Relaxed structures: Pm-3m SrTiO3(110) on P42/m PdS(101)

3 cells of SrTiO3(110) on 1 of PdS(101), with [1-11] along [010]; the film is strained by −3.4% and −4.6% in the plane and +2.7% along its normal. The learned potential PET-MAD placed the film on the substrate, for up to three pairs of terminations. DFT then relaxed up to 6 Å on each side of the interface, with the rest of the substrate held and the rest of the film rigid, and the same atoms of each slab alone.

The interface (63 O, 40 Pd, 40 S, 21 Sr and 21 Ti atoms), relaxed in r2SCAN+rVV10:
185
Lattice="6.4478 0 0 0 9.2379 0 0 0 57.6" pbc="T T F"
S 1.896 0.77 7.273
S 1.381 5.468 7.31
Pd 1.665 7.708 7.329
Pd 3.033 4.193 8.337
Pd 0.052 1.607 8.357
S 5.175 7.109 8.976
S 4.441 2.472 9.064
Pd 6.396 5.137 9.139
Pd 3.271 0.489 9.171
S 1.225 3.232 9.398
S 2.019 7.823 9.519
Pd 3.462 6.207 10.353
Pd 6.432 8.526 10.402
S 5.219 4.881 11.134
S 4.454 0.266 11.166
Pd 4.763 2.59 11.387
Pd 1.666 2.892 11.674
S 1.25 0.599 11.906
S 1.991 5.206 11.895
Pd 0 6.159 12.682
Pd 3.022 8.502 12.717
S 5.201 2.306 13.667
S 4.464 6.93 13.672
Pd 0 0.355 13.836
Pd 3.224 4.974 13.836
S 1.984 3.019 14.001
S 1.247 7.643 14.006
Pd 3.426 1.447 14.956
Pd 0 3.79 14.991
S 5.201 0.136 15.782
S 4.464 4.76 15.787
Pd 4.787 7.084 16
Pd 1.661 7.366 16.29
S 1.984 0.452 16.503
S 1.247 5.075 16.508
Pd 0 1.421 17.299
Pd 3.022 3.765 17.334
S 4.464 2.192 18.29
S 5.201 6.807 18.285
Pd 3.224 0.237 18.454
Pd 0 4.856 18.454
S 1.247 2.905 18.623
S 1.984 7.52 18.618
Pd 3.426 5.947 19.573
Pd 0 8.29 19.608
S 4.464 0.022 20.404
S 5.201 4.637 20.399
Pd 4.787 2.346 20.618
Pd 1.661 2.628 20.907
S 1.247 0.338 21.126
S 1.984 4.952 21.121
Pd 0 5.922 21.917
Pd 3.022 8.265 21.952
S 5.201 2.069 22.902
S 4.464 6.693 22.907
Pd 0 0.118 23.071
Pd 3.224 4.737 23.071
S 1.984 2.782 23.236
S 1.247 7.406 23.241
Pd 3.426 1.21 24.191
Pd 0 3.553 24.226
S 4.475 4.534 25.017
S 5.186 9.129 24.994
Pd 4.757 6.866 25.239
Pd 1.647 7.14 25.558
S 1.957 0.211 25.736
S 1.277 4.864 25.674
Pd 6.432 1.231 26.444
Pd 2.996 3.522 26.499
S 4.38 1.891 27.344
S 5.199 6.582 27.519
Pd 0.097 4.652 27.615
Pd 3.081 9.229 27.726
S 1.26 2.654 27.828
S 1.923 7.227 28.029
Pd 3.614 5.752 28.965
Pd 6.312 7.842 29.09
Pd 4.855 2.094 29.509
S 5.365 4.338 29.512
S 4.279 9.015 29.711
O 2.925 5.161 30.966
O 0.883 8.203 31.001
O 5.484 2.168 31.432
O 2.799 2.594 32.031
Sr 3.005 7.387 32.011
Ti 1.962 4.342 32.218
O 0.582 5.646 32.151
Sr 0.899 1.105 32.269
Ti 4.175 1.271 32.3
Ti 6.334 7.402 32.291
Sr 5.037 4.295 32.388
O 5.114 8.857 32.442
O 2.873 0.296 33.568
O 0.717 3.386 33.603
O 4.959 6.531 33.569
O 2.846 4.955 33.699
O 0.84 7.902 33.727
O 4.856 1.942 33.878
O 0.725 1.103 34.995
Ti 6.183 2.72 35.065
O 5.089 4.264 35.097
Sr 0.815 5.773 35.12
Ti 4.05 5.834 35.073
Ti 1.924 8.885 35.074
Sr 5.101 8.868 35.08
Sr 2.917 2.742 35.151
O 2.936 7.315 35.198
O 2.944 0.45 36.446
O 0.808 3.462 36.478
O 2.951 5.008 36.507
O 5.121 6.559 36.465
O 0.798 8.12 36.519
O 5.127 1.954 36.565
Sr 0.803 1.176 37.91
Ti 4.027 1.176 37.91
O 2.952 2.716 37.91
Ti 1.878 4.255 37.91
Sr 5.101 4.255 37.91
O 0.803 5.795 37.91
Sr 2.952 7.335 37.91
Ti 6.176 7.335 37.91
O 5.101 8.874 37.91
O 2.952 0.406 39.327
O 5.101 1.946 39.327
O 0.803 3.486 39.327
O 2.952 5.025 39.327
O 5.101 6.565 39.327
O 0.803 8.104 39.327
O 0.803 1.176 40.743
Sr 2.952 2.716 40.743
Ti 6.176 2.716 40.743
O 5.101 4.255 40.743
Sr 0.803 5.795 40.743
Ti 4.027 5.795 40.743
O 2.952 7.335 40.743
Ti 1.878 8.874 40.743
Sr 5.101 8.874 40.743
O 2.952 0.406 42.16
O 5.101 1.946 42.16
O 0.803 3.486 42.16
O 2.952 5.025 42.16
O 5.101 6.565 42.16
O 0.803 8.104 42.16
Sr 0.803 1.176 43.576
Ti 4.027 1.176 43.576
O 2.952 2.716 43.576
Ti 1.878 4.255 43.576
Sr 5.101 4.255 43.576
O 0.803 5.795 43.576
Sr 2.952 7.335 43.576
Ti 6.176 7.335 43.576
O 5.101 8.874 43.576
O 2.952 0.406 44.993
O 5.101 1.946 44.993
O 0.803 3.486 44.993
O 2.952 5.025 44.993
O 5.101 6.565 44.993
O 0.803 8.104 44.993
O 0.781 1.159 46.42
Sr 2.97 2.731 46.363
Ti 6.226 2.749 46.423
O 5.08 4.238 46.42
Sr 0.821 5.81 46.363
Ti 4.077 5.829 46.423
O 2.93 7.317 46.42
Ti 1.928 8.908 46.423
Sr 5.12 8.889 46.363
O 5.005 1.882 47.75
O 2.856 4.961 47.75
O 0.707 8.04 47.75
O 2.909 0.362 47.869
O 0.76 3.441 47.869
O 5.058 6.52 47.869
Sr 0.867 1.208 49.153
Sr 5.166 4.288 49.153
Sr 3.017 7.367 49.153
Ti 4.238 1.329 49.321
Ti 2.089 4.409 49.321
Ti 6.387 7.488 49.321
O 2.8 2.606 49.541
O 0.65 5.685 49.541
O 4.949 8.765 49.541
O 5.401 2.15 50.328
O 3.252 5.229 50.328
O 1.103 8.309 50.328

The strained slab of Pm-3m SrTiO3(110) alone (63 O, 21 Sr and 21 Ti atoms), relaxed in r2SCAN+rVV10:
105
Lattice="6.4478 0 0 0 9.2379 0 0 0 33.6" pbc="T T F"
O 5.381 2.126 7.226
O 3.232 5.206 7.226
O 1.085 8.285 7.227
O 2.78 2.585 8.01
O 0.629 5.663 8.006
O 4.93 8.743 8.01
Ti 4.216 1.305 8.224
Ti 2.066 4.385 8.223
Ti 6.366 7.463 8.223
Sr 0.847 1.185 8.385
Sr 5.145 4.264 8.385
Sr 2.997 7.344 8.386
O 2.893 0.34 9.665
O 0.743 3.421 9.665
O 5.042 6.499 9.666
O 4.986 1.858 9.802
O 2.836 4.94 9.802
O 0.689 8.014 9.802
O 0.759 1.133 11.115
Ti 6.214 2.732 11.116
O 5.057 4.212 11.117
Ti 4.065 5.811 11.116
O 2.91 7.293 11.118
Ti 1.916 8.891 11.116
Sr 2.955 2.711 11.173
Sr 0.806 5.79 11.175
Sr 5.105 8.869 11.174
O 2.952 0.399 12.524
O 0.803 3.477 12.524
O 5.102 6.556 12.524
O 5.109 1.938 12.581
O 2.959 5.017 12.581
O 0.81 8.097 12.58
Sr 0.807 1.169 13.964
Ti 4.031 1.169 13.964
O 2.956 2.709 13.964
Ti 1.881 4.248 13.964
Sr 5.105 4.248 13.964
O 0.807 5.788 13.964
Sr 2.956 7.328 13.964
Ti 6.18 7.328 13.964
O 5.105 8.867 13.964
O 2.956 0.399 15.38
O 5.105 1.939 15.38
O 0.807 3.478 15.38
O 2.956 5.018 15.38
O 5.105 6.558 15.38
O 0.807 8.097 15.38
O 0.807 1.169 16.797
Sr 2.956 2.709 16.797
Ti 6.18 2.709 16.797
O 5.105 4.248 16.797
Sr 0.807 5.788 16.797
Ti 4.031 5.788 16.797
O 2.956 7.328 16.797
Ti 1.881 8.867 16.797
Sr 5.105 8.867 16.797
O 2.956 0.399 18.213
O 5.105 1.939 18.213
O 0.807 3.478 18.213
O 2.956 5.018 18.213
O 5.105 6.558 18.213
O 0.807 8.097 18.213
Sr 0.807 1.169 19.63
Ti 4.031 1.169 19.63
O 2.956 2.709 19.63
Ti 1.881 4.248 19.63
Sr 5.105 4.248 19.63
O 0.807 5.788 19.63
Sr 2.956 7.328 19.63
Ti 6.18 7.328 19.63
O 5.105 8.867 19.63
O 2.956 0.399 21.046
O 5.105 1.939 21.046
O 0.807 3.478 21.046
O 2.956 5.018 21.046
O 5.105 6.558 21.046
O 0.807 8.097 21.046
Sr 2.974 2.724 22.416
Sr 0.825 5.803 22.416
Sr 5.124 8.882 22.416
O 0.785 1.152 22.474
Ti 6.23 2.742 22.477
O 5.083 4.231 22.474
Ti 4.081 5.822 22.477
O 2.934 7.31 22.474
Ti 1.931 8.901 22.477
O 5.009 1.874 23.803
O 2.86 4.954 23.803
O 0.711 8.033 23.803
O 2.913 0.354 23.923
O 0.764 3.434 23.923
O 5.062 6.513 23.923
Sr 0.871 1.201 25.206
Sr 5.17 4.281 25.206
Sr 3.021 7.36 25.206
Ti 4.242 1.322 25.375
Ti 2.093 4.402 25.375
Ti 6.391 7.481 25.375
O 2.804 2.599 25.595
O 0.654 5.678 25.595
O 4.953 8.758 25.595
O 5.405 2.143 26.381
O 3.256 5.222 26.381
O 1.107 8.301 26.381

The interface (63 O, 40 Pd, 40 S, 21 Sr and 21 Ti atoms), relaxed in r2SCAN+rVV10:
185
Lattice="6.4478 0 0 0 9.2379 0 0 0 57.6" pbc="T T F"
S 4.444 3.165 6.86
S 1.29 2.701 7.052
Pd 2.683 4.345 7.796
Pd 3.212 1.662 8.181
Pd 6.192 4.043 8.178
S 5.13 0.499 8.848
S 4.391 5.277 9.04
Pd 4.626 7.566 9.293
Pd 1.608 7.619 9.542
S 1.228 5.336 9.574
S 1.868 0.654 9.71
Pd 6.355 1.709 10.425
Pd 2.976 4.091 10.589
S 4.401 2.461 11.467
S 5.215 7.052 11.47
Pd 3.186 0.486 11.636
Pd 6.428 5.062 11.594
S 1.209 3.124 11.805
S 1.985 7.767 11.834
Pd 3.426 6.184 12.742
Pd 0 8.527 12.777
S 4.464 0.26 13.573
S 5.201 4.874 13.568
Pd 4.787 2.583 13.787
Pd 1.661 2.865 14.076
S 1.247 0.575 14.294
S 1.984 5.189 14.29
Pd 0 6.159 15.086
Pd 3.022 8.502 15.12
S 5.201 2.306 16.071
S 4.464 6.93 16.076
Pd 0 0.355 16.24
Pd 3.224 4.974 16.24
S 1.984 3.019 16.404
S 1.247 7.643 16.409
Pd 3.426 1.447 17.36
Pd 0 3.79 17.394
S 5.201 0.136 18.186
S 4.464 4.76 18.191
Pd 4.787 7.084 18.404
Pd 1.661 7.366 18.693
S 1.984 0.452 18.907
S 1.247 5.075 18.912
Pd 0 1.421 19.703
Pd 3.022 3.765 19.738
S 4.464 2.192 20.693
S 5.201 6.807 20.688
Pd 3.224 0.237 20.857
Pd 0 4.856 20.857
S 1.247 2.905 21.027
S 1.984 7.52 21.022
Pd 3.426 5.947 21.977
Pd 0 8.29 22.012
S 4.464 0.022 22.808
S 5.201 4.637 22.803
Pd 4.787 2.346 23.021
Pd 1.661 2.628 23.311
S 1.247 0.338 23.529
S 1.984 4.952 23.524
Pd 0 5.922 24.321
Pd 3.022 8.265 24.355
S 5.158 2.096 25.3
S 4.447 6.667 25.27
Pd 6.432 0.151 25.468
Pd 3.191 4.721 25.491
S 1.95 2.766 25.645
S 1.223 7.446 25.621
Pd 6.417 3.627 26.536
Pd 3.412 1.193 26.64
S 5.18 9.093 27.392
S 4.403 4.569 27.544
Pd 4.677 6.879 27.578
Pd 1.659 7.133 27.84
S 2.08 0.093 28.235
S 1.169 4.902 28.171
Pd 0.044 1.004 28.905
Pd 2.904 3.545 29.025
Pd 5.831 3.74 29.246
S 4.504 1.907 29.804
S 1.111 2.671 30.373
O 4.799 1.763 31.426
O 2.925 4.882 31.611
O 0.72 7.989 31.592
O 4.555 8.394 32.317
O 0.319 5.405 32.45
Ti 1.702 4.047 32.526
Ti 6.009 7.159 32.595
Sr 0.496 0.907 32.672
Sr 4.824 3.932 32.712
Sr 2.622 6.981 32.718
Ti 3.755 0.83 32.825
O 2.618 2.317 32.804
O 0.366 3.103 34.015
O 4.688 6.181 34.023
O 2.556 9.196 33.973
O 4.814 1.368 34.123
O 2.437 4.678 34.181
O 0.319 7.746 34.18
O 4.675 3.84 35.402
Ti 3.686 5.459 35.445
O 0.507 0.852 35.515
Sr 2.601 2.41 35.514
Ti 5.895 2.412 35.502
Sr 0.438 5.455 35.488
O 2.575 6.987 35.508
Ti 1.524 8.531 35.54
Sr 4.758 8.497 35.607
O 2.627 0.061 36.884
O 4.769 1.594 36.917
O 0.443 3.18 36.881
O 4.776 6.206 36.882
O 0.464 7.79 36.941
O 2.623 4.68 36.951
Sr 0.461 0.834 38.334
Ti 3.685 0.834 38.334
O 2.61 2.374 38.334
Ti 1.536 3.914 38.334
Sr 4.759 3.914 38.334
O 0.461 5.453 38.334
Sr 2.61 6.993 38.334
Ti 5.834 6.993 38.334
O 4.759 8.533 38.334
O 2.61 0.065 39.751
O 4.759 1.604 39.751
O 0.461 3.144 39.751
O 2.61 4.684 39.751
O 4.759 6.223 39.751
O 0.461 7.763 39.751
O 0.461 0.834 41.167
Sr 2.61 2.374 41.167
Ti 5.834 2.374 41.167
O 4.759 3.914 41.167
Sr 0.461 5.453 41.167
Ti 3.685 5.453 41.167
O 2.61 6.993 41.167
Ti 1.536 8.533 41.167
Sr 4.759 8.533 41.167
O 2.61 0.065 42.584
O 4.759 1.604 42.584
O 0.461 3.144 42.584
O 2.61 4.684 42.584
O 4.759 6.223 42.584
O 0.461 7.763 42.584
Sr 0.461 0.834 44
Ti 3.685 0.834 44
O 2.61 2.374 44
Ti 1.536 3.914 44
Sr 4.759 3.914 44
O 0.461 5.453 44
Sr 2.61 6.993 44
Ti 5.834 6.993 44
O 4.759 8.533 44
O 2.61 0.065 45.417
O 4.759 1.604 45.417
O 0.461 3.144 45.417
O 2.61 4.684 45.417
O 4.759 6.223 45.417
O 0.461 7.763 45.417
O 0.439 0.817 46.844
Sr 2.628 2.389 46.787
Ti 5.884 2.408 46.847
O 4.737 3.896 46.844
Sr 0.479 5.468 46.787
Ti 3.735 5.487 46.847
O 2.588 6.976 46.844
Sr 4.778 8.547 46.787
Ti 1.586 8.566 46.847
O 4.663 1.54 48.174
O 2.514 4.619 48.174
O 0.365 7.698 48.174
O 2.567 0.02 48.294
O 0.418 3.099 48.294
O 4.716 6.178 48.294
Sr 0.525 0.867 49.577
Sr 4.824 3.946 49.577
Sr 2.675 7.025 49.577
Ti 3.896 0.988 49.745
Ti 1.747 4.067 49.745
Ti 6.045 7.146 49.745
O 2.458 2.264 49.966
O 0.308 5.344 49.966
O 4.607 8.423 49.966
O 5.059 1.808 50.752
O 2.91 4.888 50.752
O 0.761 7.967 50.752
